Relaxed structures: amorphous Zn54Si26W20 oxide

A learned potential made each cell by melting and quenching, and DFT then relaxed it at 0 K.

A cell of the glass, with its volume free (O61Si10W7Zn20), relaxed in r2SCAN+rVV10:
98
Lattice="11.0026 0 0 0 11.0026 0 0 0 11.0026" pbc="T T T"
O 1.538 4.159 0.039
Zn 1.938 8.386 0.047
O 1.882 1.786 0.13
O 0.813 9.813 0.357
O 2.411 6.585 0.513
O 6.835 1.149 0.578
Si 2.699 3.097 0.618
Si 1.12 5.628 0.604
O 4.076 8.519 0.596
O 9.857 2.991 0.821
O 4.426 0.218 0.933
Zn 8.176 2.356 1.081
O 8.326 6.208 1.069
W 6.883 5.164 1.169
O 9.11 8.913 1.33
O 5.371 6.18 1.387
O 0.574 5.398 2.104
W 5.815 0.289 2.228
O 2.974 3.379 2.167
O 7.268 3.769 2.209
Zn 10.69 3.578 2.415
Zn 4.834 7.946 2.57
O 7.555 10.723 2.585
O 6.914 8.086 2.948
W 8.429 9 2.937
O 5.085 9.906 3.046
O 0.68 2.05 3.12
Zn 3.279 5.012 3.093
O 5.611 1.687 3.243
O 3.31 6.926 3.341
Zn 10.791 6.286 3.625
O 5.167 5.012 3.793
O 9.532 7.774 3.779
O 10.004 4.493 4.031
O 3.213 1.208 4.264
O 9.134 2.023 4.374
W 1.861 2.314 4.419
O 9.169 10.214 4.412
O 1.011 7.492 4.609
O 2.194 4.133 4.663
Si 2.646 7.456 4.751
Si 9.127 3.542 4.983
O 7.566 4.026 5.022
O 3.431 8.866 4.975
Si 8.684 0.625 5.141
Zn 5.123 1.113 5.14
W 5.816 4.417 5.309
Zn 10.429 8.472 5.398
O 7.09 0.699 5.491
O 4.854 3.008 5.747
O 1.048 1.901 5.945
O 2.958 6.514 6.046
Zn 1.819 5.001 6.398
O 8.998 7.075 6.44
O 9.565 3.627 6.526
O 5.731 5.727 6.5
Si 3.639 9.518 6.462
O 4.47 10.919 6.471
O 9.351 0.685 6.636
O 2.082 9.859 6.848
O 10.625 8.956 7.213
Zn 7.564 0.401 7.427
O 7.697 9.462 7.383
Zn 10.978 1.296 7.472
O 4.395 8.596 7.518
O 0.271 5.338 7.56
Zn 4.332 6.746 7.553
O 2.95 4.321 7.803
Si 10.114 4.224 7.931
W 8.489 7.98 7.868
Si 0.968 9.522 7.958
O 5.877 3.561 8.164
Zn 4.631 0.304 8.341
O 3.701 1.958 8.636
Zn 6.89 5.133 8.637
O 7.15 7.037 8.603
O 10.744 2.895 8.655
Zn 0.421 6.842 8.723
O 0.64 10.936 8.723
W 4.211 3.643 8.845
O 8.952 4.954 8.811
O 6.476 0.718 8.933
O 1.511 8.35 8.978
O 4.628 5.72 9.209
O 9.58 7.976 9.41
O 3.612 10.313 9.692
O 8.692 10.855 10.124
Zn 1.853 0.081 10.322
Si 7.141 0.111 10.296
Zn 9.168 6.215 10.357
Zn 0.153 2.656 10.495
O 6.817 4.444 10.579
O 0.053 6.183 10.558
O 4.02 3.533 10.745
Zn 10.05 9.651 10.697
O 6.183 9.819 10.708
Zn 4.24 6.606 10.803
Si 4.553 9.917 10.929

A cell of the glass, with its volume free (O62Si9W8Zn20), relaxed in r2SCAN+rVV10:
99
Lattice="10.8819 0 0 0 10.8819 0 0 0 10.8819" pbc="T T T"
Si 6.528 0.023 0.012
O 10.256 0.469 0.037
Zn 3.487 10.285 0.004
W 2.131 4.286 0.146
O 6.18 4.206 0.397
Zn 0.899 7.689 0.422
O 5.315 9.993 0.511
Si 8.278 7.125 0.718
Zn 10.415 2.152 0.824
O 9.304 5.829 0.787
Zn 9.414 9.941 0.926
O 1.256 5.927 1.134
O 7.655 0.195 1.18
O 8.512 2.685 1.219
O 3.601 5.046 1.165
O 2.85 0.501 1.4
W 5.464 5.42 1.421
O 6.889 6.607 1.497
O 2.177 3.087 1.582
O 8.855 8.324 1.586
O 1.128 9.083 1.792
Zn 10.481 5.487 2.228
Si 2.09 1.615 2.295
O 0.481 1.467 2.527
O 5.787 1.602 2.554
W 7.558 1.847 2.568
O 4.374 7.133 2.643
Zn 2.586 6.023 2.702
Zn 4.332 0.206 2.837
O 5.363 4.588 2.995
W 1.338 8.837 3.545
O 3.067 1.637 3.594
O 10.814 4.383 3.624
O 1.098 7.069 3.567
O 3.146 9.34 3.617
O 8.444 0.733 3.727
O 7.604 3.234 3.688
Zn 4.021 3.315 3.827
O 5.611 9.87 3.856
W 4.906 8.175 4.044
Zn 10.434 0.827 4.08
O 2.602 4.668 4.072
O 10.805 9.793 4.073
O 6.391 7.382 4.528
O 8.339 9.006 4.628
Si 1.113 4.415 4.716
Zn 7.213 10.548 4.924
O 8.671 5.955 5.096
Zn 7.591 4.313 5.206
O 1.09 2.945 5.416
O 4.723 2.772 5.57
O 3.995 7.754 5.59
W 8.273 7.63 5.73
O 1.534 8.717 5.688
O 0.82 5.455 5.933
O 10.776 0.747 5.983
O 6.14 5.095 6.252
Si 2.877 8.513 6.543
Zn 10.841 9.708 6.546
Si 0.787 1.946 6.625
O 8.806 3.664 6.628
Zn 9.927 5.305 6.62
O 9.858 7.874 6.6
O 7.04 10.659 6.777
W 4.896 3.976 6.864
O 3.501 9.966 6.921
O 7.214 7.723 7.15
O 2.252 1.499 7.181
O 3.383 4.824 7.24
Zn 1.609 5.731 7.691
O 2.591 7.508 7.815
Si 2.639 0.085 7.886
O 10.801 2.59 7.872
Si 9.171 2.845 7.974
Si 7.988 10.806 8.043
O 9.359 9.932 8.059
O 1.259 10.168 8.138
O 8.355 1.487 8.26
O 5.541 3.163 8.324
O 10.562 5.904 8.404
O 4.868 8.225 8.641
Zn 9.75 7.714 8.71
Zn 6.73 8.297 8.967
O 3.482 0.41 9.222
O 8.765 3.701 9.301
O 7.182 10.259 9.449
Zn 4.495 2.025 9.506
W 3.65 7.287 9.546
Zn 10.846 10.366 9.479
O 2.428 5.765 9.672
O 3.058 3.254 9.942
Zn 9.944 5.058 10.001
O 8.005 7.338 9.995
O 10.632 8.539 10.153
Zn 7.392 2.946 10.367
O 6.09 1.534 10.457
O 4.865 6.538 10.634
O 2.803 8.458 10.585
O 0.378 3.73 10.766

A cell of the glass, with its volume free (O61Si10W7Zn20), relaxed in r2SCAN+rVV10:
98
Lattice="11.0218 0 0 0 11.0218 0 0 0 11.0218" pbc="T T T"
O 8.06 5.43 0.267
Zn 6.641 10.475 0.356
O 10.281 7.197 0.518
O 9.039 10.924 0.496
W 1.989 1.821 0.569
O 3.093 5.784 0.664
W 3.168 7.762 0.724
O 2.478 0.361 1.418
W 9.236 6.07 1.427
O 1.683 3.001 1.849
O 4.839 4.25 1.768
O 6.614 9.462 1.821
O 4.648 7.559 1.909
O 2 8.435 1.867
O 10.233 4.752 2.095
W 9.423 0.246 2.234
O 0.081 0.77 2.442
Si 5.459 8.724 2.719
O 5.533 1.635 2.763
O 8.448 6.856 2.829
O 8.369 1.513 2.856
Zn 0.837 4.283 2.944
Zn 2.427 10.041 2.878
O 4.342 9.881 3.11
W 5.239 3.314 3.234
O 9.199 9.846 3.301
O 6.9 4.325 3.358
O 3.638 3.23 3.977
O 1.715 5.7 3.978
O 10.931 7.951 3.972
Zn 5.195 0.223 4.08
O 6.14 8.235 4.082
Zn 0.868 1.328 4.315
Zn 7.625 9.327 4.3
Zn 9.063 7.003 4.644
O 1.735 10.606 4.565
O 0.799 3.193 4.675
Si 0.731 6.774 4.715
Zn 8.509 1.439 4.905
Si 7.256 4.154 4.939
Zn 10.887 9.685 4.874
O 7.052 0.108 5.072
O 10.223 0.661 5.207
O 5.924 3.224 5.244
O 8.603 3.342 5.24
Zn 2.437 4.187 5.155
O 10.511 5.897 5.378
Zn 10.387 3.998 5.697
O 7.212 5.591 5.71
O 1.663 7.586 5.783
O 8.532 8.435 5.844
O 4.708 0.034 6.022
Zn 2.812 10.394 6.247
Si 6.259 0.035 6.554
O 3.55 4.079 6.675
O 11 9.732 6.871
Zn 10.938 0.687 7.004
O 1.897 0.909 7.08
Zn 5.281 2.862 7.105
Si 6.551 5.83 7.218
O 4.969 6.208 7.21
Si 7.878 8.541 7.324
O 6.728 9.696 7.318
O 6.715 1.374 7.353
Si 1.807 7.647 7.383
O 10.26 3.829 7.597
Si 3.701 5.306 7.699
O 2.633 9.002 7.719
O 2.39 6.211 7.794
O 7.327 7.104 7.828
O 6.702 4.423 8.005
O 0.309 7.544 8.158
O 4.063 1.934 8.324
Si 10.61 9.039 8.26
Si 2.472 1.613 8.424
O 9 8.952 8.439
O 9.938 1.223 8.541
O 1.421 2.836 8.71
Zn 7.956 1.377 8.925
W 10.614 3.253 9.225
O 3.848 4.708 9.196
O 0.264 9.712 9.565
Zn 2.364 9.667 9.601
O 2.325 0.634 9.754
O 8.851 3.012 9.816
Zn 7.45 4.351 9.83
O 6.544 0.637 10.044
Zn 5.047 1.791 10.017
O 10.988 4.781 10.066
Zn 0.471 6.63 10.101
Zn 10.436 0.257 10.187
O 2.065 7.606 10.224
O 5.854 3.517 10.566
O 5.536 6.225 10.654
O 0.241 1.95 10.825
W 4.562 4.841 10.908
O 3.902 9.177 10.907
O 3.475 2.666 10.988

A cell of the glass, with its volume free (O65Si10W8Zn21), relaxed in r2SCAN+rVV10:
104
Lattice="11.0377 0 0 0 11.0377 0 0 0 11.0377" pbc="T T T"
O 8.036 8.442 0.034
O 9.531 5.307 0.134
Zn 8.624 1.318 0.353
Si 6.874 9.516 0.471
Si 3.088 5.172 0.596
O 1.85 6.249 0.597
Zn 10.931 6.512 0.618
O 5.445 2.833 0.673
Si 8.026 5.049 0.715
O 4.505 5.967 0.835
O 7.391 10.915 1.007
O 0.85 10.969 1.343
O 4.182 10.999 1.375
O 7.925 3.596 1.457
O 5.859 8.845 1.567
O 7.564 6.208 1.725
O 2.772 4.061 1.768
Zn 5.764 6.936 1.803
O 9.446 1.293 2.088
O 11.014 7.782 2.119
W 5.904 2.931 2.428
O 0.37 2.993 2.355
Zn 1.917 7.117 2.448
O 3.403 8.381 2.49
Zn 9.431 3.125 2.722
W 4.322 9.919 2.703
Zn 8.215 0.043 2.828
Zn 0.189 1.013 2.834
Si 1.601 3.89 2.899
O 8.635 9.177 2.991
O 7.075 1.792 3.242
O 6 4.53 3.248
O 1.057 5.399 3.228
Si 9.953 8.269 3.249
O 4.513 2.213 3.252
Zn 7.75 5.724 3.631
O 3.505 6.032 3.632
O 6.183 7.159 3.921
O 5.814 10.209 3.927
O 3.1 10.642 3.87
O 9.321 6.99 4.031
O 9.105 4.386 4.219
O 2.121 3.125 4.275
O 10.941 9.053 4.329
Zn 3.153 1.482 4.391
Zn 10.698 5.704 4.415
Zn 7.327 8.935 4.496
O 10.91 1.048 4.709
W 4.638 6.653 4.776
Zn 6.438 0.781 4.91
O 8.324 0.096 4.989
O 3.923 8.096 5.465
Si 9.592 0.911 5.602
O 0.805 7.059 5.827
Si 0.286 8.657 5.837
O 7.141 4.517 5.855
O 9.027 2.446 5.969
Zn 3.294 9.848 5.986
O 3.865 0.646 6.101
Zn 1.455 3.286 6.089
O 4.83 5.415 6.087
O 10.912 4.489 6.164
O 6.276 2.088 6.307
W 9.014 4.252 6.264
O 7.41 8.337 6.3
O 1.393 9.645 6.446
O 3.879 3.084 6.503
W 5.625 3.713 6.647
O 9.012 6.171 6.557
O 10.046 8.582 6.83
Si 8.674 7.708 7.012
O 10.013 0.444 7.106
O 2.28 4.841 7.227
Si 3.465 1.658 7.325
O 1.818 1.78 7.301
Zn 0.818 0.117 7.537
W 1.125 6.115 7.485
O 4.125 9.53 7.833
O 8.701 4.046 8.063
O 1.972 7.414 8.336
O 5.787 3.98 8.384
Zn 8.934 0.679 8.63
O 4.178 1.534 8.722
O 10.975 5.613 8.682
O 8.582 7.53 8.686
O 5.117 7.117 9.049
Zn 9.118 5.62 9.251
W 4.569 8.78 9.345
O 9.316 10.071 9.433
O 1.242 10.54 9.403
Zn 7.309 3.302 9.464
O 7.765 1.585 9.717
Zn 1.331 8.567 9.83
Si 9.167 8.592 9.897
Zn 5.194 5.425 9.997
O 5.961 9.705 10.116
O 3.465 4.435 10.219
Zn 4.031 2.516 10.35
O 7.147 5.041 10.348
O 10.616 7.959 10.314
O 10.5 1.56 10.365
O 3.177 8.763 10.441
W 0.959 0.705 10.774
O 2.255 1.871 10.852

A cell of the glass, with its volume free (O61Si10W7Zn20), relaxed in r2SCAN+rVV10:
98
Lattice="10.6834 0 0 0 10.6834 0 0 0 10.6834" pbc="T T T"
Zn 1.448 3.88 0.022
Zn 8.932 6.562 0.194
Si 5.209 10.038 0.187
O 8.198 4.867 0.444
O 2.112 7.455 0.373
Zn 4.005 7.195 0.576
Zn 6.363 4.713 0.74
W 0.602 8.908 0.714
O 7.243 7.583 0.849
O 9.788 9.878 0.833
Zn 8.182 0.243 0.936
O 9.164 1.869 1.431
O 1.114 1.139 1.465
O 4.018 1.937 1.468
O 2.163 4.331 1.778
O 4.787 10.101 1.78
Zn 1.845 6.326 2.001
O 10.593 6.256 1.972
Si 10.505 1.634 2.318
O 6.577 3.576 2.329
Si 7.106 7.512 2.448
O 3.721 6.869 2.517
O 1.105 8.866 2.473
O 7.154 0.247 2.638
Zn 2.663 0.937 2.597
O 6.269 6.151 2.895
Zn 4.687 2.981 2.966
O 0.247 3.028 3.057
O 8.592 7.659 3.081
Si 5.83 10.121 3.053
Si 1.707 3.713 3.228
Si 9.724 6.517 3.273
O 6.2 8.577 3.264
O 10.184 0.485 3.431
O 8.863 5.167 3.59
Si 4.73 6.195 3.58
O 2.741 2.576 3.815
W 7.498 3.975 3.898
O 4.385 4.647 3.887
Zn 8.426 0.78 3.973
Zn 0.566 9.679 4.138
O 1.596 4.989 4.23
O 5.207 0.035 4.43
O 8.562 2.68 4.411
O 2.162 0.193 4.478
O 6.03 2.432 4.459
O 10.67 7.009 4.511
O 4.765 6.807 5.089
O 6.783 4.721 5.343
Si 1.013 6.035 5.325
O 7.596 0.233 5.635
W 6.022 1.149 5.814
Zn 4.909 4.563 5.82
W 2.52 1.315 5.914
O 2.217 6.953 5.861
O 10.413 9.876 5.909
O 4.188 1.965 6.135
O 3.944 9.113 6.116
O 8.467 6.987 6.174
O 1.471 2.661 6.392
O 0.246 5.22 6.497
W 3.863 7.506 6.688
O 6.839 2.524 6.889
O 9.302 1.763 6.984
O 3.807 5.093 7.224
O 2.414 0.253 7.319
W 9.538 10.625 7.259
O 5.68 0.254 7.478
Zn 1.699 4.271 7.535
W 9.209 6.217 7.511
Zn 6.448 9.129 7.492
O 8.741 4.347 7.582
Si 8.258 2.834 7.682
O 5.524 7.508 7.666
O 8.208 9.636 7.929
O 10.61 7.226 7.975
O 2.883 7.921 8.256
O 10.629 0.074 8.612
Zn 2.842 9.78 8.825
O 8.079 6.68 8.889
Zn 6.244 1.429 9.076
Zn 4.105 4.672 9.1
O 7.95 2.327 9.186
Zn 1.439 6.88 9.232
O 2.094 5.037 9.257
Zn 6.298 7.118 9.605
O 5.045 2.867 9.818
O 2.497 2.307 9.88
O 10.679 2.992 9.87
O 4.139 0.331 10.054
Zn 0.804 1.245 10.055
O 4.984 8.577 10.252
O 1.639 9.969 10.336
O 5.089 5.736 10.418
O 10.415 7.634 10.425
O 6.629 0.037 10.501
Si 3.894 1.944 10.531
Zn 9.015 3.26 10.682

A cell of the glass, with its volume free (O62Si9W8Zn20), relaxed in r2SCAN+rVV10:
99
Lattice="11.0231 0 0 0 11.0231 0 0 0 11.0231" pbc="T T T"
Si 3.05 3.575 0.168
Zn 1.039 10.018 0.234
Zn 8.176 1.398 0.479
O 10.591 4.151 0.618
O 4.905 10.185 0.742
Zn 3.643 8.596 0.784
O 1.834 3.064 1.102
O 4.216 4.066 1.187
Si 9.13 9.403 1.249
O 8.047 8.239 1.379
O 8.111 10.767 1.362
O 3.577 1.161 1.473
Zn 6.476 9.28 1.533
O 10.005 1.673 1.656
W 0.14 3.03 1.851
O 2.033 10.019 1.933
O 3.553 7.402 2.252
Si 2.622 0.409 2.549
O 10.102 9.745 2.526
O 1.374 1.38 2.949
O 5.939 3.08 2.85
O 2.672 5.059 3.047
W 4.326 4.095 3.115
Zn 9.142 0.375 3.157
O 0.926 7.03 3.189
Zn 0.69 8.95 3.159
Si 2.515 6.677 3.275
O 5.557 9.337 3.27
O 10.778 3.936 3.351
O 8.3 2.147 3.627
Zn 4.872 7.595 3.817
O 3.552 0.035 3.861
O 5.213 5.411 3.931
O 6.114 0.75 4.005
Si 6.732 2.237 3.978
Si 5.068 10.564 4.205
O 3.719 3.014 4.374
Zn 0.134 5.683 4.486
Zn 0.775 0.778 4.717
O 3.129 7.082 4.723
Zn 9.517 3.048 4.829
O 1.061 9.952 4.786
O 9.333 5.994 5.098
O 9.152 10.974 5.072
O 10.978 2.122 5.52
O 6.614 2.965 5.45
O 5.797 7.54 5.502
O 5.145 10.069 5.776
O 1.116 4.954 5.961
Zn 5.479 5.695 6.015
O 0.914 7.701 6.131
Zn 3.487 3.18 6.378
Zn 2.399 6.305 6.406
Si 6.062 8.841 6.386
O 7.621 9.278 6.355
O 9.329 3.885 6.586
W 1.097 9.377 6.599
O 7.127 0.732 6.824
Zn 0.745 3.287 6.755
W 8.904 5.787 6.836
W 8.713 10.77 6.808
Si 6.446 2.208 6.91
O 3.946 4.977 6.865
O 7.14 5.898 6.989
O 2.738 9.936 7.001
O 10.728 10.538 6.952
O 4.885 1.978 7.118
O 2.262 1.995 7.343
Zn 3.675 0.512 7.519
O 9.615 7.237 7.552
O 9.332 1.429 7.706
O 5.667 8.487 7.958
O 7.235 3.029 8.052
O 2.6 6.979 8.381
W 9.11 3.087 8.542
O 0.722 8.916 8.536
O 8.873 9.928 8.501
O 0.081 3.263 8.739
O 9.112 4.944 8.714
Zn 3.602 5.33 8.761
Zn 1.586 1.876 9.127
O 5.456 5.714 9.226
Zn 10.489 10.663 9.182
O 4.304 0.054 9.322
Si 1.523 7.711 9.347
W 6.106 7.35 9.382
Zn 9.675 7.938 9.409
O 7.82 7.312 9.684
O 0.288 6.754 9.834
Zn 0.335 4.866 9.935
O 0.773 0.539 10.151
O 8.824 2.542 10.205
O 2.448 4.659 10.152
O 3.506 2.313 10.253
O 2.173 8.511 10.609
W 4.631 0.769 10.914
O 5.372 7.931 10.879
O 6.229 1.49 10.989
O 10.116 9.309 10.955
